Relaxed structures from a DFT study of interstitial H near the interface of ZrO2/SiO2 on Si(001)

They can include metastable forms and reference structures, such as a clean host or a free molecule. Learned potentials proposed many of the starting structures, and made any amorphous part.

A periodic cell (H5O130Si122Zr33, net moment 1 μB), relaxed in r2SCAN:
290
Lattice="10.8885 0 0 0 10.8885 0 1.0815 -0.3679 38.1182" pbc="T T T"
O 2.854 2.742 0.155
O 8.317 8.124 0.218
Si 4.032 3.869 0.297
Si 9.458 9.283 0.288
Si 1.591 1.745 0.428
Si 2.001 7.053 0.395
Si 4.099 9.39 0.427
Si 7.196 6.985 0.515
Si 7.511 1.813 0.583
Si 9.18 3.591 0.621
Si 2.824 0.058 1.62
Si 0.244 8.159 1.557
Si 8.48 0.035 1.735
Si 5.674 2.799 1.666
Si 3.026 5.471 1.74
Si 8.301 5.395 1.813
Si 5.63 8.21 1.762
Si 0.1 2.775 1.868
Si 4.272 1.386 2.976
Si 9.785 6.802 3.004
Si 1.53 9.542 3.016
Si 1.559 4.162 3.09
Si 4.34 6.815 3.146
Si 7.035 9.585 3.066
Si 9.781 1.309 3.215
Si 6.92 4.119 3.184
Si 5.631 0.051 4.395
Si 2.932 2.737 4.385
Si 2.91 8.201 4.407
Si 8.411 8.173 4.378
Si 0.255 -0.041 4.513
Si 8.345 2.72 4.464
Si 0.202 5.494 4.454
Si 5.636 5.485 4.564
Si 1.601 1.386 5.807
Si 6.973 1.384 5.811
Si 4.23 4.089 5.818
Si 9.72 4.108 5.806
Si 1.54 6.864 5.793
Si 7.057 6.866 5.821
Si 9.728 9.511 5.813
Si 4.275 9.582 5.772
Si 8.361 0.012 7.134
Si 2.849 5.461 7.131
Si 5.68 8.264 7.131
Si 2.945 0.035 7.184
Si 0.206 2.734 7.154
Si 5.629 2.755 7.174
Si 8.373 5.463 7.199
Si 11.082 8.172 7.187
H 5.399 5.738 7.554
Si 4.415 6.697 8.399
Si 9.738 1.345 8.504
Si 1.55 4.11 8.528
Si 1.594 9.51 8.519
Si 7.039 9.566 8.541
Si 4.319 1.384 8.552
Si 7.012 4.073 8.555
Si 9.745 6.809 8.565
Si 5.7 0.033 9.904
Si 11.079 -0.04 9.86
Si 8.371 2.684 9.886
Si 2.96 2.785 9.871
Si 11.094 5.441 9.919
Si 2.982 8.152 9.866
Si 8.371 8.175 9.911
Si 5.684 5.41 9.965
Si 1.571 1.373 11.107
Si 9.691 4.075 11.236
Si 1.605 6.81 11.239
Si 4.369 9.517 11.216
Si 7.039 1.353 11.328
Si 4.315 4.087 11.337
Si 7.007 6.82 11.284
Si 9.716 9.53 11.301
Si 2.973 0.067 12.428
Si 11.071 2.65 12.475
Si 8.352 5.447 12.629
Si 11.125 8.165 12.608
Si 8.338 -0.046 12.739
Si 5.69 2.712 12.71
Si 2.966 5.508 12.652
Si 5.688 8.184 12.678
Si 1.537 4.031 13.759
Si 1.679 9.597 13.783
Si 4.286 1.288 13.969
Si 9.793 1.319 13.97
Si 9.751 6.807 13.975
Si 7.02 4.109 14.083
Si 4.261 6.912 14.087
Si 7.011 9.479 14.205
Si 2.634 2.503 15.108
Si 10.95 5.174 15.124
Si 0.566 0.174 15.203
Si 8.739 2.958 15.244
Si 3.285 8.761 15.264
Si 5.1 10.388 15.293
Si 5.855 5.76 15.358
Si 8.251 7.839 15.501
O 1.575 1.379 15.655
O 9.854 4.078 15.731
O 7.072 6.755 15.807
H 0.855 5.801 16.204
O 3.072 3.315 16.448
O 8.194 2.182 16.577
O 11.202 10.232 16.599
H 5.365 -0.057 16.692
O 2.489 8.63 16.725
O 5.107 5.42 16.766
O 8.917 8.1 16.988
Si 1.287 9.349 17.574
O 6.499 3.583 17.925
Si 2.599 3.377 17.995
O 10.033 5.916 18.023
Si 7.872 2.735 18.065
O 1.079 3.983 18.111
Si 5.317 4.66 18.169
Si 9.786 7.506 18.235
O 11.227 8.242 18.272
O 2.671 1.895 18.611
O 9.241 3.479 18.556
O 3.836 4.201 18.678
Si 10.516 4.506 18.684
O 1.976 10.254 18.723
O 7.445 1.542 19.042
O 5.932 5.591 19.344
Si 2.069 0.749 19.561
O 8.998 7.747 19.661
O 0.57 1.253 19.947
O 6.642 10.114 20.033
Si 7.531 0.571 20.316
O 10.752 4.768 20.254
O 9.123 0.258 20.491
O 2.949 0.564 20.901
Si 6.383 5.212 20.856
Si 10.39 1.026 21.114
O 7.836 4.569 21.113
Si 9.201 8.015 21.255
Zr 5.969 8.83 21.366
O 5.306 4.159 21.496
O 6.362 6.677 21.569
O 10.394 8.966 21.589
O 7.082 1.226 21.715
O 3.27 5.753 21.742
O 10.03 2.417 21.933
Zr 9.734 4.477 21.866
O 4.121 8.237 21.96
O 9.335 6.616 22.122
O 7.862 8.61 22.072
O 2.874 3.139 22.207
O 1.532 7.652 22.248
Si 3.914 4.36 22.26
O 11.038 0.281 22.405
Si 3.01 7.171 22.462
O 5.329 10.326 22.644
Zr 3.177 1.021 22.821
O 11.31 4.817 23.206
Zr 0.675 9.217 23.19
Zr 7.589 6.649 23.394
O 2.565 9.953 23.366
Zr 6.591 0.865 23.618
O 4.904 1.974 23.683
O 1.621 1.803 23.816
O 3.871 4.584 23.917
O 6.475 5.024 23.923
Zr 10.437 1.536 24.044
O 8.867 4.878 24
O 8.42 2.006 24.086
O 3.34 7.193 24.131
O 5.885 7.633 24.119
Zr 1.863 3.825 24.226
Zr 4.427 9.205 24.223
Zr 10.431 6.022 24.825
O 11.463 7.834 24.776
O 10.639 10.604 24.838
O 8.73 7.466 24.864
O 6.248 10.148 24.964
Zr 7.53 3.63 25.137
Zr 5.033 5.943 25.087
O 3.73 0.312 25.172
O 10.993 3.092 25.334
O 6.598 1.68 25.647
O 1.387 5.467 25.563
Zr 4.547 2.213 25.836
O 2.718 3.027 25.991
O 5.601 4.021 26.05
Zr 2.138 7.308 26.134
O 3.726 8.749 26.139
O 6.705 6.278 26.44
O 3.763 6.02 26.639
O 8.596 9.773 26.622
O 9.782 6.001 26.707
Zr 6.797 -0.224 26.863
Zr 8.299 7.597 26.881
Zr 10.516 10.413 26.914
O 1.478 0.789 26.996
O 8.008 3.753 27.046
O 1.293 9.129 27.005
Zr 3.039 10.463 27.026
O 9.93 1.467 27.144
Zr 0.941 2.74 27.243
O 4.726 0.878 27.47
O 6.48 8.831 27.695
Zr 6.505 4.912 28.022
O 9.986 7.968 28.127
O 1.871 6.852 28.192
O 7.283 1.127 28.326
O 10.404 3.935 28.331
O 2.26 3.753 28.451
Zr 8.907 2.487 28.555
O 4.911 3.655 28.584
Zr 3.361 5.465 28.642
O 8.03 6.195 28.682
Zr 9.969 5.885 28.889
O 5.213 6.388 28.999
O 2.822 9.66 29.007
O 10.619 10.348 29.03
Zr 0.85 8.53 29.133
Zr 5.611 1.865 29.365
O 0.867 1.886 29.527
O 7.305 3.465 29.564
Zr 5.779 8.331 29.551
O 5.413 10.503 29.838
O 3.714 1.504 30.034
O 11.046 6.984 30.282
Zr 2.33 2.963 30.37
O 9.238 1.862 30.467
O 2.858 5.115 30.532
O 7.395 8.218 30.558
Zr 3.589 10.356 30.691
Zr 10.884 0.493 30.772
O 9.554 4.66 30.919
O 4.432 8.483 31.089
O 0.977 9.391 31.052
O 5.845 2.5 31.426
Zr 7.921 3.254 31.585
O 1.947 0.899 31.793
O 1.048 3.69 31.87
Si 7.702 8.422 32.132
O 3.518 3.397 32.239
Si 10.575 4.521 32.153
O 7.067 4.958 32.255
Zr 11.168 7.915 32.339
O 9.168 7.879 32.408
O 9.867 0.07 32.477
O 2.416 7.23 32.452
O 7.436 9.968 32.508
Si 4.833 2.608 32.701
Zr 2.522 5.194 32.659
O 7.812 1.717 32.834
O 11.222 5.846 32.801
O 3.182 9.858 32.898
O 6.508 7.601 32.957
Si 8.395 0.248 33.124
O 4.256 1.131 33.086
Si 2.738 0.503 33.179
O 4.732 5.95 33.173
Zr 4.073 7.984 33.182
O 9.756 3.623 33.271
Si 6.379 5.951 33.294
O 5.441 3.323 34.038
O 11.195 8.743 34.148
O 1.913 0.804 34.501
O 2.406 5.217 34.624
O 8.25 0.072 34.748
O 7.192 5.839 34.703
Si 9.978 3.458 34.927
O 3.396 7.623 35.033
O 11.502 2.902 35.272
O 9.246 7.484 35.442
O 8.784 2.522 35.451
O 3.48 2.558 35.52
O 9.636 4.928 35.495
Si 1.949 1.973 35.634
Si 5.108 2.81 35.566
Si 10.74 8.157 35.575
O 6.193 1.583 35.719
Si 8.482 6.072 35.675
Si 2.417 6.463 35.655
Si 7.806 1.256 35.756
O 11.803 6.997 35.948
O 5.433 3.819 36.81
O 10.792 9.244 36.81
O 1.861 1.279 37.097
O 2.849 5.885 37.112
O 7.852 6.012 37.172
O 8.152 0.795 37.256
H 5.831 9.593 37.334
H 10.749 3.65 37.412
O 4.107 7.879 38.068

A periodic cell (H5O130Si122Zr33, net moment 1 μB), relaxed in r2SCAN:
290
Lattice="10.8885 0 0 0 10.8885 0 1.0815 -0.3679 38.1182" pbc="T T T"
O 2.865 2.73 0.16
O 8.332 8.11 0.221
Si 4.048 3.851 0.3
Si 9.472 9.269 0.29
Si 1.602 1.734 0.432
Si 2.015 7.042 0.394
Si 4.111 9.383 0.434
Si 7.209 6.972 0.515
Si 7.525 1.799 0.58
Si 9.194 3.58 0.621
Si 2.834 0.048 1.632
Si 0.259 8.145 1.563
Si 8.496 0.024 1.732
Si 5.686 2.771 1.67
Si 3.042 5.458 1.736
Si 8.316 5.383 1.814
Si 5.642 8.198 1.763
Si 0.112 2.764 1.873
Si 4.281 1.37 2.999
Si 9.801 6.788 3.009
Si 1.542 9.53 3.024
Si 1.575 4.156 3.089
Si 4.347 6.806 3.144
Si 7.042 9.581 3.06
Si 9.794 1.295 3.215
Si 6.939 4.098 3.175
Si 5.639 0.019 4.416
Si 2.94 2.735 4.401
Si 2.925 8.187 4.418
Si 8.424 8.178 4.367
Si 8.36 2.705 4.463
Si 0.225 5.485 4.459
Si 5.643 5.46 4.543
Si 0.266 10.835 4.518
Si 1.63 1.356 5.814
Si 6.986 1.369 5.807
Si 4.256 4.082 5.831
Si 9.761 4.072 5.798
Si 1.567 6.847 5.806
Si 7.102 6.81 5.771
Si 4.308 9.524 5.798
Si 9.74 9.5 5.821
Si 8.37 0.011 7.137
Si 2.973 0.001 7.196
Si 0.234 2.712 7.161
Si 5.641 2.733 7.169
Si 8.412 5.44 7.167
Si 2.896 5.466 7.158
Si 0.206 8.161 7.192
Si 5.752 8.1 7.273
H 6.723 7.05 8.06
Si 9.715 1.372 8.511
Si 1.552 4.119 8.528
Si 6.994 4.105 8.52
Si 1.558 9.54 8.532
Si 4.308 1.394 8.557
Si 4.231 6.799 8.556
Si 9.729 6.819 8.561
Si 7.043 9.602 8.565
Si 11.047 -0.011 9.869
Si 5.684 0.055 9.915
Si 8.338 2.724 9.881
Si 2.948 2.794 9.876
Si 5.627 5.452 9.9
Si 11.084 5.454 9.915
Si 2.918 8.195 9.906
Si 8.364 8.198 9.918
Si 1.557 1.387 11.113
Si 9.677 4.092 11.232
Si 4.349 9.543 11.234
Si 7.026 1.376 11.332
Si 4.317 4.102 11.321
Si 1.568 6.822 11.265
Si 6.978 6.827 11.254
Si 9.709 9.539 11.315
Si 2.964 0.092 12.442
Si 11.055 2.663 12.474
Si 2.959 5.516 12.645
Si 8.329 5.47 12.612
Si 11.105 8.178 12.633
Si 8.327 -0.03 12.737
Si 5.675 2.733 12.713
Si 5.675 8.188 12.672
Si 1.522 4.047 13.757
Si 1.668 9.615 13.791
Si 4.274 1.314 13.98
Si 9.779 1.334 13.973
Si 9.72 6.82 13.979
Si 7.009 4.132 14.079
Si 4.246 6.923 14.087
Si 6.995 9.492 14.197
Si 2.618 2.522 15.113
Si 10.932 5.191 15.119
Si 0.553 0.191 15.208
Si 8.724 2.977 15.24
Si 3.273 8.774 15.265
Si 5.087 10.403 15.291
Si 5.841 5.775 15.36
Si 8.23 7.856 15.506
O 1.561 1.397 15.661
O 9.843 4.09 15.732
O 7.045 6.78 15.818
H 0.836 5.824 16.196
O 3.054 3.338 16.45
O 8.172 2.203 16.571
O 11.191 10.247 16.604
H 5.364 -0.052 16.691
O 2.477 8.64 16.727
O 5.098 5.42 16.768
O 8.902 8.116 16.991
Si 1.276 9.36 17.574
O 6.475 3.578 17.946
Si 2.583 3.392 17.997
O 10.018 5.929 18.023
Si 7.857 2.741 18.065
O 1.062 3.994 18.11
Si 5.302 4.667 18.174
Si 9.773 7.519 18.235
O 11.215 8.254 18.273
O 2.659 1.908 18.609
O 9.224 3.492 18.554
O 3.818 4.216 18.684
Si 10.499 4.517 18.681
O 1.969 10.263 18.723
O 7.451 1.535 19.034
O 5.922 5.6 19.346
Si 2.062 0.76 19.558
O 8.989 7.756 19.664
O 11.451 1.26 19.947
O 6.639 10.115 20.032
Si 7.529 0.572 20.314
O 10.739 4.777 20.252
O 9.119 0.258 20.499
O 2.945 0.573 20.897
Si 6.377 5.216 20.855
Si 10.386 1.029 21.116
O 7.83 4.572 21.113
Si 9.195 8.019 21.258
Zr 5.966 8.831 21.363
O 5.302 4.161 21.495
O 6.359 6.679 21.572
O 10.389 8.968 21.594
O 7.076 1.231 21.711
O 3.266 5.756 21.742
O 10.026 2.419 21.935
Zr 9.728 4.479 21.866
O 4.119 8.239 21.965
O 9.33 6.619 22.123
O 7.857 8.614 22.077
O 2.87 3.142 22.207
O 1.53 7.655 22.248
Si 3.91 4.362 22.259
O 11.039 0.284 22.405
Si 3.007 7.172 22.463
O 5.327 10.327 22.642
Zr 3.174 1.023 22.817
O 11.307 4.818 23.206
Zr 0.674 9.22 23.191
Zr 7.586 6.649 23.396
O 2.564 9.956 23.365
Zr 6.589 0.867 23.614
O 4.901 1.973 23.682
O 1.62 1.804 23.817
O 3.869 4.585 23.916
O 6.472 5.023 23.923
Zr 10.436 1.538 24.045
O 8.865 4.879 24.001
O 8.418 2.005 24.085
O 3.337 7.193 24.132
O 5.883 7.631 24.124
Zr 1.862 3.825 24.225
Zr 4.426 9.206 24.222
Zr 10.43 6.022 24.825
O 11.462 7.835 24.777
O 10.639 10.605 24.838
O 8.729 7.466 24.866
O 6.25 10.148 24.961
Zr 7.528 3.629 25.137
Zr 5.032 5.941 25.088
O 3.73 0.31 25.175
O 10.993 3.092 25.334
O 6.596 1.68 25.645
O 1.386 5.467 25.562
Zr 4.546 2.211 25.835
O 2.718 3.027 25.99
O 5.6 4.019 26.051
Zr 2.138 7.307 26.134
O 3.727 8.748 26.139
O 6.707 6.274 26.441
O 3.762 6.018 26.639
O 8.598 9.771 26.622
O 9.783 5.999 26.707
Zr 6.799 -0.226 26.86
Zr 8.3 7.595 26.882
Zr 10.518 10.411 26.913
O 1.48 0.787 26.997
O 8.008 3.749 27.046
O 1.294 9.127 27.006
Zr 3.042 10.461 27.027
O 9.933 1.465 27.143
Zr 0.943 2.739 27.242
O 4.728 0.876 27.47
O 6.482 8.829 27.693
Zr 6.507 4.909 28.023
O 9.986 7.965 28.128
O 1.871 6.849 28.192
O 7.285 1.123 28.323
O 10.405 3.932 28.332
O 2.262 3.751 28.451
Zr 8.908 2.483 28.554
O 4.913 3.652 28.587
Zr 3.362 5.464 28.642
O 8.032 6.191 28.684
Zr 9.971 5.882 28.889
O 5.214 6.386 28.998
O 2.825 9.655 29.007
O 10.622 10.345 29.03
Zr 0.851 8.527 29.133
Zr 5.615 1.861 29.365
O 0.873 1.883 29.527
Zr 5.784 8.328 29.55
O 7.308 3.461 29.565
O 5.417 10.498 29.837
O 3.718 1.499 30.035
O 11.048 6.98 30.282
Zr 2.337 2.959 30.369
O 9.242 1.857 30.466
O 2.863 5.111 30.532
O 7.401 8.212 30.558
Zr 3.593 10.351 30.691
Zr 10.889 0.489 30.771
O 9.559 4.654 30.922
O 4.438 8.478 31.089
O 0.982 9.387 31.052
O 5.851 2.492 31.427
Zr 7.926 3.248 31.585
O 1.952 0.894 31.794
O 1.055 3.685 31.87
Si 7.708 8.417 32.131
O 3.526 3.393 32.239
Si 10.582 4.515 32.155
O 7.074 4.951 32.257
Zr 11.174 7.909 32.338
O 9.174 7.875 32.409
O 9.874 0.063 32.476
O 2.422 7.224 32.452
O 7.441 9.963 32.506
Si 4.84 2.601 32.702
Zr 2.528 5.189 32.659
O 7.82 1.712 32.836
O 11.228 5.84 32.802
O 3.188 9.852 32.898
O 6.515 7.596 32.958
Si 8.402 0.242 33.122
O 4.261 1.126 33.088
Si 2.744 0.496 33.18
O 4.74 5.945 33.174
Zr 4.08 7.978 33.181
O 9.767 3.615 33.274
Si 6.386 5.945 33.295
O 5.448 3.315 34.039
O 11.204 8.734 34.149
O 1.922 0.795 34.504
O 2.415 5.209 34.624
O 8.261 0.062 34.746
O 7.201 5.832 34.704
Si 9.988 3.448 34.929
O 3.404 7.617 35.033
O 11.512 2.893 35.276
O 9.256 7.475 35.445
O 3.49 2.548 35.525
O 8.795 2.512 35.453
O 9.645 4.918 35.498
Si 1.959 1.963 35.638
Si 5.119 2.798 35.567
Si 10.75 8.147 35.575
O 6.203 1.57 35.717
Si 8.491 6.063 35.676
Si 2.427 6.455 35.654
Si 7.817 1.245 35.755
O 11.812 6.986 35.949
O 5.448 3.802 36.813
O 10.805 9.232 36.813
O 1.872 1.267 37.101
O 2.863 5.878 37.111
O 7.862 6.002 37.174
O 8.165 0.782 37.254
H 5.84 9.59 37.342
H 10.766 3.638 37.413
O 4.116 7.875 38.072

A periodic cell (H5O130Si122Zr33, net moment 1 μB), relaxed in r2SCAN:
290
Lattice="10.8885 0 0 0 10.8885 0 1.0815 -0.3679 38.1182" pbc="T T T"
O 2.863 2.739 0.161
O 8.317 8.113 0.227
Si 4.043 3.862 0.305
Si 9.459 9.271 0.296
Si 1.6 1.743 0.435
Si 2.004 7.048 0.406
Si 4.105 9.384 0.448
Si 7.197 6.972 0.522
Si 7.515 1.802 0.592
Si 9.184 3.583 0.634
Si 2.829 0.059 1.634
Si 0.243 8.149 1.568
Si 8.485 0.024 1.742
Si 5.678 2.785 1.678
Si 3.037 5.464 1.749
Si 8.301 5.385 1.825
Si 5.632 8.191 1.777
Si 0.11 2.769 1.878
Si 4.281 1.378 3.003
Si 9.782 6.795 3.019
Si 1.533 9.538 3.018
Si 1.566 4.165 3.103
Si 7.037 9.573 3.072
Si 9.791 1.298 3.217
Si 6.928 4.097 3.195
Si 4.34 6.802 3.169
Si 5.634 0.024 4.407
Si 2.924 2.725 4.408
Si 2.909 8.201 4.409
Si 8.41 8.171 4.394
Si 8.36 2.704 4.466
Si 0.21 5.497 4.462
Si 0.259 10.836 4.517
Si 5.664 5.475 4.578
Si 7.01 1.337 5.797
Si 1.603 1.368 5.822
Si 4.234 4.104 5.832
Si 9.738 4.094 5.8
Si 7.071 6.849 5.843
Si 1.533 6.886 5.795
Si 4.287 9.546 5.788
Si 9.738 9.503 5.823
Si 8.375 -0.008 7.139
Si 2.872 5.519 7.143
Si 2.956 0.015 7.187
Si 0.214 2.733 7.159
Si 5.665 2.718 7.175
Si 8.408 5.455 7.192
Si 5.664 8.2 7.166
Si 11.084 8.178 7.191
H 4.447 4.023 7.542
Si 9.725 1.359 8.503
Si 1.565 4.125 8.511
Si 7.023 4.084 8.53
Si 4.293 6.814 8.511
Si 1.573 9.532 8.529
Si 7.038 9.548 8.532
Si 4.322 1.371 8.552
Si 9.752 6.815 8.569
Si 5.706 0.024 9.896
Si 11.064 -0.017 9.86
Si 8.363 2.704 9.882
Si 2.966 2.794 9.852
Si 5.65 5.444 9.879
Si 11.105 5.448 9.912
Si 2.955 8.183 9.883
Si 8.372 8.179 9.909
Si 1.569 1.392 11.098
Si 9.691 4.089 11.227
Si 1.591 6.824 11.249
Si 6.989 6.816 11.249
Si 4.358 9.54 11.225
Si 7.033 1.363 11.318
Si 4.324 4.108 11.299
Si 9.711 9.541 11.298
Si 2.972 0.093 12.429
Si 11.068 2.662 12.466
Si 2.972 5.516 12.635
Si 8.341 5.464 12.608
Si 11.114 8.177 12.61
Si 8.335 -0.034 12.729
Si 5.683 2.733 12.69
Si 5.684 8.185 12.661
Si 1.536 4.045 13.748
Si 1.674 9.614 13.775
Si 4.284 1.315 13.964
Si 9.789 1.331 13.963
Si 9.736 6.819 13.966
Si 7.017 4.123 14.068
Si 4.259 6.92 14.079
Si 7.005 9.486 14.188
Si 2.63 2.52 15.104
Si 10.943 5.189 15.109
Si 0.563 0.188 15.197
Si 8.734 2.972 15.232
Si 3.281 8.774 15.252
Si 5.096 10.403 15.275
Si 5.852 5.769 15.351
Si 8.244 7.851 15.496
O 1.573 1.393 15.649
O 9.851 4.089 15.718
O 7.063 6.769 15.804
H 0.845 5.82 16.189
O 3.063 3.333 16.444
O 8.184 2.2 16.565
O 11.199 10.247 16.594
H 5.369 -0.051 16.676
O 2.487 8.645 16.715
O 5.11 5.419 16.761
O 8.911 8.112 16.983
Si 1.285 9.361 17.564
O 6.485 3.576 17.936
Si 2.592 3.391 17.992
O 10.028 5.929 18.02
Si 7.867 2.74 18.058
O 1.071 3.995 18.107
Si 5.313 4.665 18.167
Si 9.783 7.52 18.229
O 11.225 8.254 18.263
O 9.233 3.492 18.547
O 2.664 1.908 18.606
O 3.828 4.214 18.676
Si 10.508 4.517 18.678
O 1.975 10.264 18.716
O 7.46 1.536 19.031
O 5.931 5.596 19.341
Si 2.066 0.759 19.555
O 9 7.76 19.659
O 0.566 1.258 19.944
O 6.642 10.118 20.031
O 10.744 4.775 20.25
Si 7.533 0.575 20.313
O 9.122 0.259 20.501
O 2.948 0.573 20.895
Si 6.381 5.216 20.853
Si 10.391 1.029 21.115
O 7.834 4.572 21.114
Si 9.2 8.02 21.255
Zr 5.969 8.834 21.362
O 5.304 4.163 21.494
O 6.361 6.68 21.568
O 10.393 8.97 21.596
O 7.077 1.235 21.709
O 3.269 5.758 21.743
O 10.031 2.421 21.933
Zr 9.733 4.481 21.865
O 4.122 8.241 21.964
O 9.333 6.62 22.119
O 7.86 8.614 22.072
O 2.873 3.144 22.206
O 1.533 7.657 22.249
Si 3.913 4.365 22.259
O 11.045 0.287 22.405
Si 3.011 7.175 22.464
O 5.332 10.328 22.642
Zr 3.175 1.026 22.815
O 11.31 4.82 23.206
Zr 0.677 9.222 23.192
Zr 7.589 6.651 23.394
O 2.568 9.959 23.365
Zr 6.591 0.87 23.613
O 4.902 1.975 23.681
O 1.624 1.808 23.818
O 3.872 4.587 23.917
O 6.475 5.026 23.924
Zr 10.439 1.541 24.044
O 8.868 4.882 24
O 8.421 2.008 24.084
O 3.34 7.196 24.133
O 5.886 7.634 24.123
Zr 1.865 3.829 24.227
Zr 4.429 9.209 24.223
Zr 10.432 6.025 24.825
O 11.464 7.838 24.778
O 10.642 10.609 24.839
O 8.73 7.467 24.865
O 6.251 10.152 24.962
Zr 7.531 3.632 25.139
Zr 5.034 5.944 25.09
O 3.732 0.313 25.177
O 10.995 3.095 25.335
O 6.599 1.684 25.644
O 1.388 5.471 25.563
Zr 4.548 2.214 25.835
O 2.72 3.031 25.992
O 5.602 4.023 26.053
Zr 2.14 7.31 26.136
O 3.729 8.751 26.14
O 6.707 6.28 26.443
O 3.763 6.021 26.641
O 8.6 9.775 26.622
O 9.784 6.003 26.708
Zr 6.801 -0.222 26.861
Zr 8.302 7.598 26.882
Zr 10.52 10.416 26.916
O 1.482 0.791 27
O 8.01 3.754 27.047
O 1.296 9.131 27.008
Zr 3.044 10.465 27.03
O 9.934 1.469 27.146
Zr 0.944 2.743 27.244
O 4.729 0.881 27.472
O 6.483 8.835 27.696
Zr 6.508 4.913 28.025
O 9.988 7.969 28.129
O 1.873 6.853 28.194
O 7.285 1.128 28.325
O 10.406 3.937 28.334
O 2.262 3.755 28.455
Zr 8.909 2.488 28.557
O 4.914 3.659 28.59
Zr 3.363 5.468 28.645
O 8.033 6.196 28.685
Zr 9.972 5.886 28.891
O 5.215 6.391 29
O 2.826 9.66 29.01
O 10.623 10.349 29.033
Zr 0.852 8.531 29.136
Zr 5.615 1.866 29.367
O 0.871 1.887 29.532
O 7.308 3.465 29.567
Zr 5.784 8.334 29.553
O 5.417 10.504 29.841
O 3.718 1.505 30.037
O 11.048 6.984 30.285
Zr 2.335 2.964 30.373
O 9.24 1.86 30.469
O 2.861 5.117 30.535
O 7.399 8.219 30.562
Zr 3.593 10.356 30.695
Zr 10.888 0.493 30.775
O 9.559 4.658 30.925
O 4.438 8.484 31.093
O 0.98 9.391 31.056
O 5.85 2.498 31.43
Zr 7.925 3.253 31.588
O 1.951 0.899 31.797
O 1.054 3.69 31.875
Si 7.707 8.422 32.135
O 3.525 3.398 32.243
Si 10.581 4.52 32.159
O 7.072 4.956 32.259
Zr 11.173 7.914 32.343
O 9.173 7.879 32.412
O 9.873 0.07 32.481
O 2.421 7.23 32.457
O 7.441 9.968 32.513
Si 4.839 2.607 32.705
Zr 2.528 5.194 32.664
O 7.818 1.717 32.84
O 11.227 5.845 32.805
O 3.186 9.858 32.903
O 6.514 7.6 32.962
Si 8.401 0.248 33.129
O 4.261 1.132 33.091
Si 2.743 0.503 33.184
O 4.737 5.95 33.178
Zr 4.078 7.984 33.187
O 9.765 3.62 33.278
Si 6.384 5.95 33.298
O 5.447 3.322 34.043
O 11.2 8.738 34.154
O 1.92 0.803 34.507
O 2.413 5.216 34.63
O 7.198 5.836 34.707
O 8.257 0.07 34.752
Si 9.985 3.454 34.934
O 3.403 7.622 35.039
O 11.509 2.901 35.281
O 9.251 7.478 35.45
O 8.793 2.518 35.459
O 3.488 2.556 35.529
O 9.642 4.924 35.503
Si 1.957 1.971 35.641
Si 5.116 2.808 35.572
Si 10.745 8.151 35.581
O 6.2 1.58 35.724
Si 8.486 6.067 35.681
Si 2.425 6.461 35.661
Si 7.813 1.253 35.762
O 11.81 6.993 35.955
O 5.444 3.814 36.818
O 10.794 9.236 36.819
O 1.869 1.276 37.105
O 2.859 5.884 37.119
O 7.855 6.003 37.178
O 8.158 0.791 37.263
H 10.749 3.643 37.424
H 5.845 9.58 37.356
O 4.103 7.883 38.085
